Relaxed structures from a DFT study of these cases:
- a Si dangling bond (backed by two N and one O) with B in place of the Si near the interface of SiO2 on Si3N4
- a Si dangling bond (backed by two N and one O) near the interface of SiO2 on Si3N4

They can include metastable forms and reference structures, such as a clean host or a free molecule. Learned potentials proposed many of the starting structures, and made any amorphous part.

A periodic cell (BH10N81O75Si96), relaxed in HSE06:
263
Lattice="11.3 0 0 0 11.3 0 0.0291 0.0511 25.4063" pbc="T T T"
O 6.311 10.148 0.124
Si 6.853 8.62 0.23
Si 3.21 9.751 0.301
O 10.413 10.598 0.346
O 9.011 5.904 0.36
N 1.789 6.497 0.357
N 10.714 7.881 0.446
O 4.973 5.945 0.789
N 4.186 8.392 0.813
N 1.668 9.296 0.875
O 10.951 2.878 1.039
Si 1.088 2.046 1.09
Si 6.093 4.826 1.095
N 3.783 11.168 1.072
B 9.729 2.374 1.342
N 8.493 3.114 1.308
Si 3.454 3.846 1.32
Si 5.517 10.933 1.255
Si 10.011 6.614 1.408
N 6.289 1.07 1.549
O 2.507 2.579 1.671
N 5.067 3.528 1.715
N 6.623 7.972 1.823
N 9.363 1.017 1.872
Si 10.637 11.162 1.877
Si 7.799 1.652 1.972
N 11.213 5.517 2.012
Si 1.526 6.157 1.978
N 0.712 0.873 2.238
N 2.72 4.989 2.341
N 7.107 5.289 2.423
Si 5.037 8.444 2.371
Si 1.305 9.22 2.576
Si 5.538 2.172 2.69
Si 8.068 3.918 2.786
N 5.222 10.089 2.779
Si 7.394 6.931 2.945
N 9.149 7.11 2.893
H 10.276 9.074 2.918
N 10.981 9.8 2.852
Si 3.766 11.044 2.868
N 1.475 7.568 3.084
N 7.096 2.567 3.344
Si 10.995 4.635 3.473
H 3.601 6.954 3.474
N 2.402 10.197 3.508
N 4.326 1.287 3.609
N 0.887 3.435 3.75
N 4.406 7.52 3.688
Si 0.729 1.701 3.845
N 9.505 3.869 3.753
Si 2.39 4.254 3.847
H 9.742 1.883 4.122
N 10.487 1.305 4.473
Si 9.654 6.726 4.529
N 11.165 6.014 4.65
N 6.824 7.388 4.57
N 2.418 5.679 4.732
Si 1.347 6.933 4.729
N 1.986 1.148 4.904
N 3.442 3.536 4.989
Si 3.549 1.873 5.094
N 8.435 5.566 5.108
Si 1.911 10.724 5.098
H 7.42 2.465 5.189
Si 5.243 7.218 5.154
Si 9.028 4.034 5.46
N 0.342 10.419 5.672
Si 10.295 0.309 5.784
N 9.262 7.788 5.838
N 8.061 2.718 5.948
Si 7.783 6.86 5.914
Si 3.315 4.997 5.958
N 4.873 5.674 6.014
N 1.865 7.703 6.218
N 3.081 10.144 6.24
N 8.929 10.684 6.271
H 10.829 5.029 6.378
H 5.562 10.67 6.42
N 5.069 8.28 6.553
N 4.195 1.537 6.673
N 10.163 4.321 6.663
Si 3.362 8.527 6.801
Si 9.298 9.087 6.89
Si 4.291 11.134 6.966
N 10.736 0.844 7.324
N 2.291 5.171 7.37
Si 5.799 5.276 7.425
N 7.006 6.56 7.39
Si 0.365 10.637 7.379
Si 7.473 2.49 7.543
N 6.07 3.547 7.645
Si 1.841 6.793 7.743
N 7.697 9.164 7.731
Si 7.986 10.897 7.743
Si 6.331 8.138 7.847
N 6.802 0.871 7.912
N 10.765 9.281 7.944
N 1.64 0.209 8.138
Si 4.686 2.549 8.081
Si 10.258 3.794 8.245
N 0.592 3.157 8.264
N 3.176 7.691 8.327
Si 0.54 1.494 8.41
N 8.934 2.711 8.497
Si 1.964 4.063 8.625
N 4.221 10.848 8.693
N 4.914 5.543 8.844
N 3.272 3.085 8.873
N 0.592 6.949 8.939
Si 5.669 0.373 9.23
N 8.882 11.159 9.183
Si 0.246 8.602 9.295
Si 4.309 7.015 9.438
Si 2.6 10.97 9.428
N 5.627 8.147 9.46
Si 9.416 1.455 9.574
N 10.23 4.854 9.592
H 5.286 4.983 9.601
N 5.101 1.861 9.701
N 1.697 9.548 9.858
N 11.096 1.267 9.967
H 9.382 4.834 10.137
N 1.717 4.83 10.158
Si 0.256 5.739 10.2
N 6.472 10.65 10.292
Si 3.57 2.295 10.408
N 2.415 0.993 10.662
Si 8.057 11.18 10.672
Si 5.878 9.139 10.838
N 10.912 8.68 10.887
N 8.449 1.575 10.971
N 3.874 6.489 11.028
H 8.808 7.038 11.035
Si 2.936 5.02 11.344
Si 0.657 0.856 11.367
Si 1.182 9.209 11.457
N 3.672 3.472 11.705
N 11.178 6.252 11.835
Si 9.981 7.537 11.765
O 7.061 8.745 11.914
N 4.483 9.166 11.907
N 8.713 10.758 12.226
Si 3.774 7.633 12.311
N 0.958 10.674 12.267
N 2.048 8.013 12.391
Si 9.088 1.17 12.483
N 10.793 1.588 12.59
O 2.242 5.417 12.771
O 5.602 4.733 12.935
Si 1.163 6.615 12.927
Si 7.449 9.936 12.995
N 6.098 11.057 13.025
Si 4.526 3.528 13.252
N 9.614 8.161 13.316
Si 4.624 10.234 13.307
H 10.185 8.973 13.522
O 3.276 11.114 13.509
O 5.409 2.235 13.587
O 8.042 1.641 13.658
N 4.661 7.049 13.748
Si 1.715 10.742 13.787
Si 6.514 1.141 13.946
Si 6.012 5.958 13.911
O 7.457 6.749 13.885
Si 0.118 1.875 14.131
O 1.171 3.087 14.209
O 0.846 6.884 14.505
Si 8.414 7.936 14.515
O 0.945 0.569 14.611
O 3.592 3.722 14.61
N 7.577 9.439 14.644
O 1.521 9.425 14.67
N 4.859 9.54 14.889
O 10.246 2.127 15.191
Si 4.525 7.914 15.239
O 6.203 5.157 15.318
Si 2.24 3.288 15.424
O 6.402 0.527 15.459
Si 1.538 8.022 15.45
Si 6.291 10.19 15.624
O 3.056 7.63 15.824
O 9.11 7.751 15.958
O 2.415 1.875 16.255
O 5.634 7.389 16.327
O 1.534 4.368 16.459
Si 6.332 5.96 16.711
Si 10.238 1.973 16.792
O 10.504 5.791 16.83
O 0.825 8.239 16.874
O 8.749 1.54 17.166
Si 9.298 6.783 17.235
O 6.149 9.963 17.234
O 0.084 0.954 17.271
O 7.823 6.092 17.335
Si 1.689 0.891 17.378
Si 0.209 4.659 17.395
O 10.579 3.358 17.506
O 1.966 10.569 17.489
O 5.475 5.108 17.74
Si 1.216 9.245 18.098
O 4.68 2.781 18.408
Si 7.971 1.774 18.551
O 7.274 3.236 18.6
Si 5.833 10.759 18.618
O 6.835 0.687 18.707
O 2.262 1.56 18.739
Si 5.802 3.9 18.744
O 9.661 7.501 18.655
O 11.09 9.685 18.733
O 4.38 0.152 18.778
O 0.581 5.069 18.897
Si 3.821 1.629 19.154
O 2.087 8.389 19.191
Si 9.976 8.833 19.545
O 9.045 1.476 19.71
O 8.557 9.557 19.774
O 6.034 9.816 19.926
O 5.735 4.622 20.179
O 3.818 6.55 20.213
Si 0.714 4.955 20.499
Si 2.487 7.457 20.476
O 3.892 2.087 20.7
O 1.817 3.799 20.741
O 1.293 6.428 20.915
Si 7.365 9.815 20.855
Si 4.823 5.601 21.083
O 10.599 8.738 21.054
Si 8.954 0.97 21.243
O 10.624 4.533 21.277
Si 3.108 3.231 21.527
O 7.657 11.298 21.494
O 10.227 0.05 21.611
O 2.857 8.442 21.72
O 8.933 2.386 22.028
O 3.979 4.528 21.961
O 5.771 6.522 21.983
O 7.266 8.679 22.005
Si 10.832 9.95 22.137
Si 10.005 3.538 22.449
O 1.109 10.259 22.36
O 2.627 2.476 22.848
Si 6.795 7.379 22.88
O 11.254 2.682 22.983
Si 2.176 9.204 22.961
O 8.053 6.45 23.305
O 10.135 9.461 23.506
Si 1.357 2.971 23.683
O 9.294 4.305 23.677
O 1.412 4.647 23.755
O 1.263 8.155 23.8
O 3.648 6.561 24.007
O 3.207 9.833 24.056
N 6.084 7.789 24.385
Si 8.322 5.325 24.46
Si 2.511 5.524 24.583
O 1.411 1.958 24.936
O 6.918 4.728 25.066
Si 4.677 7.185 25.131
Si 9.937 9.264 25.091
O 3.327 4.257 25.181
O 8.424 8.85 25.324
Si 1.065 8.012 25.392
